Relaxed crystal structures

LiB5O2N4 (P-4m2), relaxed in r2SCAN:
{"group": "P-4m2", "cell": {"a": 2.549, "c": 11.594}, "sites": [["Li", "1a", 0, 0, 0], ["O", "2g", 0, 0.5, 0.1176], ["B", "2f", 0.5, 0.5, 0.1885], ["N", "2g", 0.5, 0, 0.2663], ["B", "2e", 0, 0, 0.3442], ["N", "2g", 0, 0.5, 0.4221], ["B", "1c", 0.5, 0.5, 0.5]]}

LiBe2BO4 (Pmn21), relaxed in r2SCAN:
{"group": "Pmn2_1", "cell": {"a": 5.592, "b": 4.58, "c": 4.368}, "sites": [["B", "2a", 0, 0.8139, 0], ["Li", "2a", 0.5, 0.8352, 0.9861], ["Be", "4b", 0.2497, 0.3302, -0.0014], ["O", "4b", 0.2108, 0.664, 0.8714], ["O", "2a", 0, 0.1329, 0.9247], ["O", "2a", 0.5, 0.219, 0.8391]]}

Li3B4O6N (R3), relaxed in r2SCAN:
{"group": "R3", "cell": {"a": 7.056, "c": 6.641}, "sites": [["B", "3a", 0, 0, 0], ["N", "3a", 0, 0, 0.7609], ["B", "9b", 0.4119, 0.2804, 0.0279], ["Li", "9b", 0.1389, 0.4364, 0.0204], ["O", "9b", 0.3738, 0.4431, 0.14], ["O", "9b", 0.2229, 0.0661, 0.0807]]}

LiBe2BO4 (I-4), relaxed in r2SCAN:
{"group": "I-4", "cell": {"a": 3.802, "c": 7.648}, "sites": [["Be", "2a", 0, 0, 0], ["B", "2b", 0, 0, 0.5], ["Li", "2c", 0, 0.5, 0.25], ["Be", "2d", 0, 0.5, 0.75], ["O", "8g", 0.2895, 0.2507, 0.1106]]}

LiBe2BO4 (I-42m), relaxed in r2SCAN:
{"group": "I-42m", "cell": {"a": 3.959, "c": 7.082}, "sites": [["B", "2a", 0, 0, 0], ["Li", "2b", 0, 0, 0.5], ["Be", "4d", 0, 0.5, 0.25], ["O", "8i", 0.2114, 0.2114, 0.1265]]}

LiBe3BO5 (P21), relaxed in r2SCAN:
{"group": "P2_1", "cell": {"a": 5.528, "b": 4.371, "c": 11.589, "beta": 96.78}, "sites": [["B", "2a", 0.6832, 0, 0.7275], ["B", "2a", 0.2184, 0.4937, 0.8738], ["Li", "2a", 0.1852, 0.9856, 0.7376], ["Li", "2a", 0.7179, 0.4849, 0.8681], ["Be", "2a", 0.9822, -0.008, 0.9325], ["Be", "2a", 0.4845, -0.008, 0.9326], ["Be", "2a", 0.9131, 0.4977, 0.6674], ["Be", "2a", 0.423, 0.498, 0.6699], ["Be", "2a", 0.8788, -0.0017, 0.5328], ["Be", "2a", 0.3886, -0.0002, 0.5332], ["O", "2a", 0.0223, 0.3641, 0.9344], ["O", "2a", 0.4453, 0.3643, 0.9342], ["O", "2a", 0.7139, 0.9169, 0.8538], ["O", "2a", 0.1867, 0.4204, 0.7453], ["O", "2a", 0.2222, 0.8316, 0.8878], ["O", "2a", 0.6823, 0.3383, 0.719], ["O", "2a", 0.8831, 0.8725, 0.667], ["O", "2a", 0.453, 0.8729, 0.6672], ["O", "2a", 0.8853, 0.3764, 0.5292], ["O", "2a", 0.3795, 0.3777, 0.5361]]}

LiBe3BO5 (Pmn21), relaxed in r2SCAN:
{"group": "Pmn2_1", "cell": {"a": 5.533, "b": 23.01, "c": 4.371}, "sites": [["B", "2a", 0, 0.0627, -0.0007], ["B", "2a", 0.5, 0.1371, 0.4991], ["B", "2a", 0, 0.2629, 0], ["B", "2a", 0.5, 0.3359, 0.5064], ["Li", "2a", 0.5, 0.0676, 0.9867], ["Li", "2a", 0, 0.1323, 0.4867], ["Li", "2a", 0.5, 0.2655, 0.9912], ["Li", "2a", 0, 0.3311, 0.4918], ["Be", "4b", 0.2505, 0.0339, 0.4981], ["Be", "4b", 0.2489, 0.166, -0.0022], ["Be", "4b", 0.2505, 0.2336, 0.4983], ["Be", "4b", 0.2553, 0.3654, 0.0041], ["Be", "4b", 0.2552, 0.4332, 0.5056], ["Be", "2a", 0, 0.4656, 0.0047], ["Be", "2a", 0.5, 0.467, 0.0059], ["O", "4b", 0.2121, 0.0326, 0.8708], ["O", "4b", 0.2878, 0.1671, 0.3705], ["O", "4b", 0.2112, 0.2326, 0.8706], ["O", "4b", 0.2851, 0.3661, 0.3791], ["O", "2a", 0, 0.1262, 0.923], ["O", "2a", 0.5, 0.0736, 0.4235], ["O", "2a", 0.5, 0.1436, 0.8379], ["O", "2a", 0, 0.0564, 0.3381], ["O", "2a", 0, 0.3272, 0.9265], ["O", "2a", 0.5, 0.2728, 0.4233], ["O", "2a", 0.5, 0.3401, 0.8447], ["O", "2a", 0, 0.2561, 0.3379], ["O", "4b", 0.2474, 0.4334, 0.8836], ["O", "2a", 0, 0.4642, 0.3834], ["O", "2a", 0.5, 0.4677, 0.3843]]}

LiBe3BO5 (P21), relaxed in r2SCAN:
{"group": "P2_1", "cell": {"a": 4.693, "b": 4.673, "c": 7.113, "beta": 108.61}, "sites": [["B", "2a", 0.0375, 0.88, 0.9068], ["Be", "2a", 0.6223, -0.0152, 0.105], ["Be", "2a", 0.2315, -0.0209, 0.2987], ["Be", "2a", 0.8488, -0.0002, 0.5005], ["Li", "2a", 0.4294, 0.9944, 0.6934], ["O", "2a", 0.957, 0.8901, 0.0795], ["O", "2a", 0.3433, 0.8515, 0.9244], ["O", "2a", 0.8239, 0.8508, 0.722], ["O", "2a", 0.1376, 0.8475, 0.4714], ["O", "2a", 0.5652, 0.9123, 0.3057]]}
